Relaxed structures: amorphous Ta40Nb30Ti30 oxide

A learned potential made each cell by melting and quenching, and DFT then relaxed it at 0 K.

A cell of the glass, with its volume free (Nb9O68Ta11Ti9), relaxed in r2SCAN+rVV10:
97
Lattice="11.039 0 0 0 11.039 0 0 0 11.039" pbc="T T T"
Nb 0.759 1.803 0.014
Ti 6.306 4.129 0.016
Ta 1.756 5.269 0.059
O 9.658 2.062 0.16
O 2.605 2.165 0.204
O 0.433 6.596 0.169
O 3.251 6.481 0.392
O 8.789 6.973 0.438
O 4.309 8.621 0.582
Ta 8.066 1.057 0.933
O 7.052 2.573 0.974
O 0.759 0.45 1.273
O 4.872 3.791 1.261
O 6.606 5.523 1.409
O 6.493 10.984 1.454
O 2.285 4.151 1.613
O 3.606 0.355 1.682
Ta 3.582 2.426 1.949
Ta 3.242 7.739 1.996
Nb 8.023 6.759 2.124
O 1.93 9.111 2.191
O 9.084 0.189 2.297
O 6.869 8.219 2.321
Ti 5.196 10.803 2.605
Ti 5.482 4.951 2.848
O 8.958 5.176 2.807
O 2.015 6.406 2.812
Ta 1.896 10.944 2.803
O 4.562 6.643 2.982
O 4.406 9.006 2.963
O 2.227 1.898 3.128
O 5.087 1.607 3.183
O 9.38 7.78 3.244
O 0.35 3.523 3.267
O 3.848 3.954 3.517
O 8.952 2.318 3.614
Ta 1.853 4.653 3.567
O 6.468 3.799 3.802
Ti 9.701 3.95 3.865
O 6.763 6.318 3.923
O 0.347 10.928 3.895
Ta 5.8 7.991 4.027
Nb 9.668 0.616 4.115
O 6.144 10.076 4.154
O 0.137 5.672 4.325
O 3.09 10.642 4.324
Nb 10.209 7.154 4.744
Ta 5.591 2.554 4.97
O 8.706 10.426 5.041
O 2.241 4.527 5.434
O 4.433 7.709 5.405
O 6.857 1.306 5.53
O 0.221 8.478 5.52
O 4.069 1.722 5.695
O 9.229 4.024 5.652
O 6.98 8.384 5.738
O 10.39 1.481 5.865
Ti 3.502 0.012 6.023
Ta 6.902 10.42 5.956
O 8.993 6.64 6.063
O 5.68 3.779 6.46
O 5.167 10.469 6.699
O 1.992 0.749 6.775
O 2.046 6.922 6.905
O 2.749 9.332 6.951
O 0.068 5.403 7.071
Ti 7.529 7.16 7.15
Ti 3.796 7.453 7.056
Ti 9.431 4.677 7.264
Ta 1.872 4.899 7.272
Nb 0.961 8.83 7.253
Nb 0.42 1.398 7.366
O 3.869 5.403 7.503
O 1.297 3.104 7.576
O 7.836 10.217 7.64
O 0.034 10.369 7.575
O 7.571 5.284 7.659
O 5.748 6.958 7.666
Nb 5.661 4.837 8.02
O 9.615 3.103 8.31
O 8.514 7.735 8.555
O 0.373 7.877 8.769
O 3.707 8.003 8.92
O 5.72 3.501 9.321
O 2.09 5.052 9.315
O 9.844 5.502 9.271
O 0.534 1.145 9.384
Nb 7.994 9.64 9.429
O 6.441 8.739 9.948
O 5.566 5.807 10.039
Ta 10.066 7.234 10.006
Ti 9.616 3.695 10.051
O 7.848 0.279 10.241
Nb 4.9 7.594 10.199
O 9.581 9.172 10.277
O 8.046 4.294 10.552
O 0.337 3.795 10.903

A cell of the glass, with its volume free (Nb9O73Ta13Ti9), relaxed in r2SCAN+rVV10:
104
Lattice="11.0843 0 0 0 11.0843 0 0 0 11.0843" pbc="T T T"
Ta 11.034 9.984 0.051
O 3.78 10.223 0.094
O 7.127 6.305 0.234
O 9.528 5.332 0.26
Ta 2.489 0.932 0.43
O 6.662 10.533 0.439
O 4.631 5.492 0.517
O 4.657 1.82 0.584
O 10.259 7.876 0.611
Ti 9.711 1.418 0.748
O 5.164 8.183 0.711
O 1.424 8.888 0.835
O 2.023 2.686 0.881
O 0.586 0.57 1.002
Ti 3.414 8.595 1.104
O 9.498 10.517 1.123
Nb 8.494 7.247 1.215
O 7.771 3.981 1.41
O 7.995 1.433 1.517
Ti 6.297 2.491 1.502
Ta 0.847 6.934 1.483
O 10.447 2.899 1.642
O 2.715 6.849 1.785
O 0.38 5.148 1.977
O 7.835 8.724 1.973
O 3.019 0.41 2.191
Ta 4.234 5.196 2.321
Ti 1.148 3.438 2.372
Ti 9.339 4.321 2.421
Nb 7.588 10.696 2.433
O 5.432 3.764 2.537
O 5.895 1.023 2.716
O 8.712 6.231 2.684
O 3.709 9.142 2.841
O 2.711 4.345 2.91
O 0.268 7.576 3.146
Ta 4.389 0.008 3.414
O 5.958 9.831 3.399
O 4.833 6.572 3.452
O 8.946 3.179 3.731
O 8.519 11.039 3.83
O 0.567 2.819 3.972
O 10.28 5.22 4.2
O 3.656 1.536 4.429
Nb 4.955 8.256 4.356
O 9.077 8.434 4.606
Ta 10.345 7.093 4.723
O 6.609 7.942 5.022
O 4.145 10.098 5.124
Nb 10.221 3.491 5.202
O 5.88 1.283 5.799
O 0.512 7.845 5.897
O 3.99 7.858 5.937
O 8.692 4.247 6.118
Nb 4.052 2.014 6.153
O 3.95 3.904 6.188
O 0.574 4.533 6.154
O 9.176 6.657 6.345
Ta 8.002 8.433 6.308
O 6.194 4.977 6.781
O 10.436 2.483 6.869
O 6.991 10.042 6.887
Nb 3.447 9.444 6.975
O 2.249 2.242 7.084
O 9.604 9.267 7.122
O 3.658 0.361 7.222
Ta 6.614 0.694 7.439
Ta 7.952 5.408 7.402
O 1.451 10.257 7.35
O 7.185 7.273 7.495
Ti 1.037 3.6 7.563
Ta 0.219 8.708 7.648
Nb 4.697 4.555 7.839
O 8.325 1.235 7.853
O 5.358 2.501 7.884
O 2.263 8.087 7.911
O 2.371 4.897 8.176
Ti 1.981 0.754 8.434
O 0.29 6.848 8.434
O 4.492 9.373 8.392
O 4.337 6.363 8.531
O 8.251 3.736 8.599
O 0.618 1.926 8.837
Ta 9.724 2.197 8.818
O 10.81 4.144 8.952
O 8.824 6.044 9.126
Nb 2.3 6.589 9.066
O 5.829 0.402 9.201
O 6.36 5.244 9.296
O 10.816 9.174 9.446
O 4.198 3.854 9.581
O 3.219 1.41 9.68
Ti 10.512 5.731 9.737
O 6.371 8.279 9.704
Ti 4.953 2.274 9.879
O 9.928 0.635 10.045
O 1.519 10.864 10.059
Ta 5.364 6.738 10.27
O 3.406 7.503 10.347
Ta 5.512 9.861 10.348
Nb 7.852 4.475 10.489
O 9.146 2.82 10.573
O 1.154 6.16 10.64
O 6.546 2.98 10.682

A cell of the glass, with its volume free (Nb9O68Ta11Ti9), relaxed in r2SCAN+rVV10:
97
Lattice="10.8483 0 0 0 10.8483 0 0 0 10.8483" pbc="T T T"
Ti 2.107 4.49 0.107
O 10.449 8.365 0.097
O 7.978 7.644 0.205
Ti 1.603 1.18 0.396
O 8.841 1.569 0.363
O 3.554 3.509 0.516
O 5.654 7.405 0.536
O 3.289 9.127 0.458
Ta 6.603 9.149 0.527
Ta 6.998 5.919 0.567
O 6.081 2.26 0.763
O 8.106 4.262 0.872
O 8.4 9.919 0.863
O 10.297 6.317 1.315
O 3.092 0.877 1.461
O 5.516 10.322 1.505
Nb 9.242 7.969 1.601
Nb 9.692 0.468 1.711
O 1.368 4.548 1.719
Nb 4.912 3.212 1.903
O 5.619 4.849 1.891
O 0.437 1.366 1.983
Ta 3.707 10.077 2.215
O 7.907 6.339 2.285
O 10.256 9.53 2.514
O 7.411 8.639 2.696
O 2.004 9.36 2.699
Ta 0.314 5.642 2.84
O 8.687 1.071 3.132
O 4.672 8.587 3.218
O 3.41 3.027 3.342
O 6.119 2.43 3.397
O 1.477 6.942 3.449
O 9.871 7.412 3.523
O 9.489 4.907 3.727
Ta 0.66 8.744 3.869
O 3.807 0.079 3.974
Ta 6.236 8.677 4.185
O 0.86 4.261 4.297
Ta 7.275 1.484 4.444
Nb 8.251 6.498 4.369
O 6.619 10.584 4.411
O 6.42 6.688 4.483
Nb 2.352 2.919 4.827
O 0.592 10.38 4.865
O 8.655 2.707 5.262
O 0.433 2.18 5.376
Ta 10.049 3.902 5.365
O 8.118 8.272 5.35
O 2.553 8.753 5.385
O 0.185 7.895 5.639
Ta 3.624 10.329 5.734
O 3.112 1.52 5.892
O 2.919 4.318 5.884
O 5.109 9.048 5.941
O 9.009 0.038 6.012
O 8.741 5.486 5.959
O 6.329 1.876 6.121
Ti 10.699 0.529 6.244
Ta 1.35 8.517 6.927
O 0.047 4.275 7.078
O 2.125 10.465 7.1
Nb 8.631 9.191 7.179
O 1.981 6.744 7.32
O 10.647 9.698 7.449
O 6.98 10.366 7.409
O 6.535 4.96 7.486
O 4.528 10.844 7.52
Ta 2.261 4.898 7.636
Ti 6.111 1.204 7.703
O 9.371 7.476 7.677
O 6.911 7.831 7.734
O 10.615 1.512 7.939
Ti 7.944 6.24 7.876
O 2.048 2.885 7.969
Ti 5.609 9.081 7.954
Ti 3.002 1.313 8.055
O 4.587 2.335 8.231
O 3.87 4.971 8.493
Ti 5.531 4.038 8.584
O 4.137 8.102 8.612
O 6.938 2.416 8.842
Nb 0.01 3.134 8.802
O 1.391 8.597 9.043
O 8.814 9.711 9.039
O 1.151 4.88 9.259
O 9.204 3.539 9.373
O 7.934 5.911 9.574
Ti 10.524 9.511 9.629
O 2.532 0.744 9.656
O 6.017 9.702 9.695
Nb 2.922 7.934 10.011
O 6.035 4.537 10.229
O 0.99 2.798 10.52
Nb 7.67 2.857 10.639
O 0.182 0.038 10.75
O 2.721 6.285 10.797

A cell of the glass, with its volume free (Nb9O73Ta13Ti9), relaxed in r2SCAN+rVV10:
104
Lattice="11.084 0 0 0 11.084 0 0 0 11.084" pbc="T T T"
O 7.18 8.203 0.119
O 2.878 8.791 0.513
O 1.93 1.168 0.621
O 5.817 1.981 0.58
Ta 3.415 4.811 0.749
O 5.081 5.943 0.73
Nb 6.83 6.437 0.68
O 1.799 3.702 0.905
O 8.118 5.005 1.013
O 3.934 11.003 1.181
O 11.07 2.178 1.51
O 0.29 8.137 1.584
O 6.417 10.713 1.55
O 2.726 6.169 1.949
Ti 2.212 7.896 1.875
Ta 4.901 1.264 2.046
O 8.748 1.253 1.985
O 3.87 3.049 1.983
O 8.799 9.512 2.134
Ta 1.905 2.346 2.367
O 7.016 6.617 2.524
O 9.808 6.222 2.808
Ta 9.838 8.086 2.905
Nb 7.837 11.028 2.879
O 9.123 3.539 2.962
Ta 8.212 5.156 3.143
Ta 10.18 2.027 3.231
O 3.02 8.749 3.219
O 0.842 0.734 3.408
O 3.255 1.241 3.406
O 6.119 1.119 3.548
O 0.901 3.248 3.603
O 6.546 4.308 3.884
O 9.18 0.574 4.234
O 8.353 7.852 4.204
O 10.875 8.683 4.267
O 6.934 10.145 4.481
Nb 2.151 0.224 4.769
O 4.121 10.502 4.934
Nb 3.61 8.329 5.016
O 8.776 5.134 5.079
O 2.624 6.795 5.113
O 5.452 7.879 5.059
O 9.998 2.646 5.248
O 3.976 4.75 5.358
O 1.84 9.561 5.365
Nb 5.591 3.971 5.463
Ta 5.756 0.355 5.623
Ta 7.31 8.508 5.588
O 5.119 2.176 5.65
O 11.059 0.144 5.852
O 7.497 1.006 6.148
O 0.346 4.864 6.076
Ta 10.915 9.336 6.123
Ti 9.343 1.077 6.205
O 2.274 1.302 6.239
Ti 2.188 5.188 6.177
O 9.042 9.331 6.252
Ta 9.725 4.269 6.413
O 0.533 7.627 6.77
O 6.2 9.816 6.816
O 6.658 4.643 6.854
O 7.528 7.136 6.868
O 3.52 8.521 7.028
O 2.469 3.632 7.159
O 4.41 0.318 7.4
O 9.172 2.635 7.49
O 2.366 6.082 7.741
O 0.687 9.733 7.901
O 9.486 0.282 8
Ta 2.936 1.748 8.015
Ti 1.801 7.992 8
O 4.435 2.909 8.248
O 9.447 5.133 8.191
Ta 6.461 6.199 8.151
Ta 4.794 9.577 8.225
O 4.748 5.515 8.294
O 5.677 7.894 8.569
O 6.621 1.682 8.824
Ti 3.285 4.59 8.831
O 1.489 0.791 9.142
Nb 8.438 1.631 9.168
O 3.062 9.581 9.157
Ti 10.858 10.699 9.212
O 2.084 3.076 9.403
O 1.078 7.578 9.606
O 9.831 9.234 9.734
O 3.818 1.043 9.815
O 7.298 5.784 9.778
Ti 5.216 2.221 9.915
O 5.585 10.197 9.864
O 10.347 1.382 10.075
O 8.378 3.246 10.086
Nb 9.317 4.967 10.097
O 2.648 5.549 10.31
O 8.111 0.123 10.367
O 4.454 3.864 10.438
O 10.857 4.044 10.425
Nb 0.789 2.353 10.623
Ti 10.889 8.166 10.698
O 9.775 6.687 10.823
O 0.799 10.064 10.785
Nb 2.674 10.576 10.8
Ti 6.953 10.016 11.006

A cell of the glass, with its volume free (Nb9O68Ta11Ti9), relaxed in r2SCAN+rVV10:
97
Lattice="11.0696 0 0 0 11.0696 0 0 0 11.0696" pbc="T T T"
O 4.605 7.183 0.316
O 0.795 0.733 0.418
O 8.461 4.841 0.409
Ti 9.279 6.434 0.352
O 10.039 9.562 0.425
Ta 0.065 2.411 0.466
O 5.587 4.857 0.496
Ta 1.565 6.04 0.494
O 1.254 3.957 0.567
O 1.236 7.803 0.873
O 7.664 10.527 1.023
Ta 0.741 9.84 1.179
O 9.49 2.049 1.296
O 3.18 5.288 1.421
O 6.64 2.771 1.646
Ti 7.132 4.542 1.609
Ti 4.841 6.273 1.92
O 6.753 6.581 1.95
O 5.335 9.311 1.853
O 3.376 2.674 2.022
O 9.536 6.828 2.09
O 2.471 9.909 2.071
O 0.522 2.625 2.532
Ti 1.939 3.854 2.488
O 0.886 5.594 2.509
O 10.945 11.049 2.609
O 5.375 0.66 2.686
Ta 5.084 2.498 2.694
Ta 6.887 10.425 2.657
O 0.247 8.714 2.94
Ti 10.028 1.368 2.956
O 5.453 4.609 3.021
O 3.838 7.333 3.018
Ti 3.816 9.127 2.978
O 7.979 4.815 3.319
O 8.282 0.547 3.402
O 7.582 8.785 3.359
Nb 0.067 7.04 3.523
Nb 7.912 6.921 3.562
O 2.374 3.928 4.265
O 4.849 2.955 4.584
O 9.564 6.916 4.582
O 7.246 2.607 4.727
O 6.569 6.429 4.726
O 4.011 9.527 4.719
Nb 6.491 4.386 4.803
O 6.405 10.8 4.772
O 9.844 1.733 4.876
O 1.353 6.966 4.974
O 3.649 0.876 5.197
Ta 7.888 0.916 5.384
Nb 3.072 2.597 5.468
O 1.293 1.944 5.718
O 8.87 10.393 5.949
Ta 4.89 10.627 6.043
O 8.067 4.689 6.125
O 5.64 4.612 6.494
Nb 10.701 1.902 6.572
O 10.945 8.392 6.593
O 3.469 6.902 6.828
Ta 1.519 7.409 6.81
O 6.432 0.819 6.886
O 5.44 9.013 6.855
O 8.683 1.786 7.082
Ti 10.034 9.808 7.182
O 3.512 2.952 7.253
O 10.867 3.624 7.284
O 11.008 0.309 7.501
O 6.852 6.963 7.562
O 3.985 0.052 7.722
Nb 7.147 5.102 7.651
O 2.09 9.031 7.693
Nb 4.957 7.437 7.797
O 0.819 6.051 7.89
Ta 7.272 1.595 8.532
O 9.017 5.47 8.566
O 9.247 9.356 8.718
O 7.246 3.464 8.756
Nb 10.655 4.814 8.786
Ta 3.803 1.967 8.862
O 5.218 5.716 8.89
O 4.156 8.448 9.18
Ta 2.765 10.093 9.168
O 2.297 0.97 9.286
O 5.547 1.443 9.341
O 8.25 0.527 9.654
O 10.59 3.191 9.841
O 3.717 3.462 9.957
O 2.599 6.036 10.02
O 6.545 9.349 10.054
Ti 4.288 5.207 10.354
Nb 8.461 9.644 10.424
O 1.429 9.663 10.356
O 10.896 5.901 10.539
O 3.996 10.396 10.644
O 8.334 7.712 10.66
Ti 5.069 8.984 10.948

A cell of the glass, with its volume free (Nb9O73Ta13Ti9), relaxed in r2SCAN+rVV10:
104
Lattice="11.0145 0 0 0 11.0145 0 0 0 11.0145" pbc="T T T"
O 6.064 2.482 0.081
Nb 4.699 1.08 0.429
Ti 9.64 8.432 0.362
O 3.421 2.446 0.744
O 5.358 7.508 0.696
O 0.222 7.389 0.751
O 2.562 7.691 1.095
O 9.606 9.94 1.234
Ta 7.677 10.569 1.189
O 0.533 2.193 1.428
O 7.202 5.261 1.648
Nb 3.988 6.4 1.57
O 3.704 10.974 1.627
Ta 2.045 3.3 1.699
Ti 7.133 7.096 1.839
O 1.535 5.132 1.911
O 7.018 9.053 2.014
O 6.09 0.632 2.06
O 4.219 4.498 2.13
O 9.081 7.597 2.051
Nb 1.098 6.957 2.493
O 7.471 3.083 2.725
O 8.453 0.482 2.804
Ta 6.026 4.414 2.9
O 5.501 6.422 2.873
Ti 4.616 10.626 3.189
O 2.873 6.85 3.268
O 0.391 8.614 3.266
O 2.42 2.698 3.421
O 4.32 8.938 3.526
Nb 7.195 1.515 3.672
O 5.249 2.595 3.661
O 10.771 6.251 3.726
O 7.628 7.08 3.795
Ta 9.542 7.694 3.936
O 0.21 0.866 4.227
O 3.643 0.537 4.45
O 6.146 10.919 4.57
Ti 0.305 10.146 4.66
O 6.482 4.745 4.761
O 9.655 9.406 4.816
Nb 3.733 2.5 4.86
Ti 3.438 8.01 4.959
O 2.047 9.515 5.077
O 3.144 4.267 5.274
O 7.543 2.176 5.405
O 4.815 6.832 5.423
Ta 6.655 6.688 5.501
O 0.592 3.718 5.643
O 2.108 6.916 5.673
O 8.925 7.118 5.749
Ti 0.586 1.86 5.772
O 8.873 4.335 5.878
O 6.72 8.474 6.031
O 2.441 1.707 6.257
O 5.149 2.86 6.304
O 4.153 9.247 6.251
Ta 1.916 5.204 6.39
Ta 5.998 10.187 6.354
Ti 2.804 10.682 6.424
O 0.588 10.951 6.485
Ta 7.074 3.674 6.571
O 0.01 5.865 6.62
O 4.613 0.493 7.029
O 7.585 10.855 7.01
O 10.453 2.126 7.146
O 6.959 5.669 7.129
Ta 10.135 4.038 7.22
Nb 9.927 7.263 7.346
O 0.087 8.637 7.477
O 3.193 5.544 7.762
O 8.385 3.212 7.982
O 1.043 4.246 8.085
O 2.324 10.29 8.11
Nb 4.802 2.058 8.235
O 6.08 3.504 8.38
O 8.49 7.912 8.406
O 9.421 5.589 8.468
O 6.043 9.607 8.483
Ta 0.407 10.442 8.475
O 9.541 10.726 8.542
O 6.646 1.282 8.782
O 3.465 3.18 8.844
Ta 7.719 10.648 9.004
O 5.923 7.087 9.229
Ta 7.659 6.316 9.293
Ta 2.493 4.801 9.396
O 1.406 6.518 9.486
O 0.653 0.961 9.615
O 4.208 0.829 9.68
Nb 7.546 2.78 9.887
O 3.43 8.615 9.869
Nb 5.222 8.686 10.029
O 0.29 9.172 10.018
O 7.391 4.65 10.129
O 9.468 2.948 10.324
Ti 1.651 7.938 10.453
O 8.086 9.399 10.47
O 1.352 3.715 10.633
O 8.071 0.844 10.651
Ti 0.101 2.342 10.66
O 3.551 5.513 10.847
O 8.157 7.047 10.96
O 5.84 10.293 10.995
